Relaxed structures: Sb3Te4

Hydrostatic pressure was applied to Sb3Te4. The atoms and the lattice relaxed at each pressure.

Sb3Te4 (R-3m), at 1.5 GPa, relaxed in r2SCAN+D3(BJ) (VASP):
{"group": "R-3m", "cell": {"a": 4.405, "c": 38.377}, "sites": [["Sb", "3a", 0, 0, 0], ["Sb", "6c", 0, 0, 0.4278], ["Te", "6c", 0, 0, 0.136], ["Te", "6c", 0, 0, 0.2881]]}

Sb3Te4 (R-3m), at 1.5 GPa, relaxed in rev-vdW-DF2 (VASP):
{"group": "R-3m", "cell": {"a": 4.443, "c": 38.33}, "sites": [["Sb", "3a", 0, 0, 0], ["Sb", "6c", 0, 0, 0.4283], ["Te", "6c", 0, 0, 0.1369], ["Te", "6c", 0, 0, 0.2879]]}

Sb3Te4 (R-3m), at 3 GPa, relaxed in r2SCAN+D3(BJ) (VASP):
{"group": "R-3m", "cell": {"a": 4.373, "c": 37.904}, "sites": [["Sb", "3a", 0, 0, 0], ["Sb", "6c", 0, 0, 0.4281], ["Te", "6c", 0, 0, 0.1369], ["Te", "6c", 0, 0, 0.2878]]}

Sb3Te4 (R-3m), at 3 GPa, relaxed in rev-vdW-DF2 (VASP):
{"group": "R-3m", "cell": {"a": 4.408, "c": 37.894}, "sites": [["Sb", "3a", 0, 0, 0], ["Sb", "6c", 0, 0, 0.4284], ["Te", "6c", 0, 0, 0.1376], ["Te", "6c", 0, 0, 0.2876]]}

Sb3Te4 (R-3m), at 4.5 GPa, relaxed in r2SCAN+D3(BJ) (VASP):
{"group": "R-3m", "cell": {"a": 4.343, "c": 37.566}, "sites": [["Sb", "3a", 0, 0, 0], ["Sb", "6c", 0, 0, 0.4282], ["Te", "6c", 0, 0, 0.1375], ["Te", "6c", 0, 0, 0.2876]]}

Sb3Te4 (R-3m), at 4.5 GPa, relaxed in rev-vdW-DF2 (VASP):
{"group": "R-3m", "cell": {"a": 4.377, "c": 37.542}, "sites": [["Sb", "3a", 0, 0, 0], ["Sb", "6c", 0, 0, 0.4285], ["Te", "6c", 0, 0, 0.1381], ["Te", "6c", 0, 0, 0.2875]]}
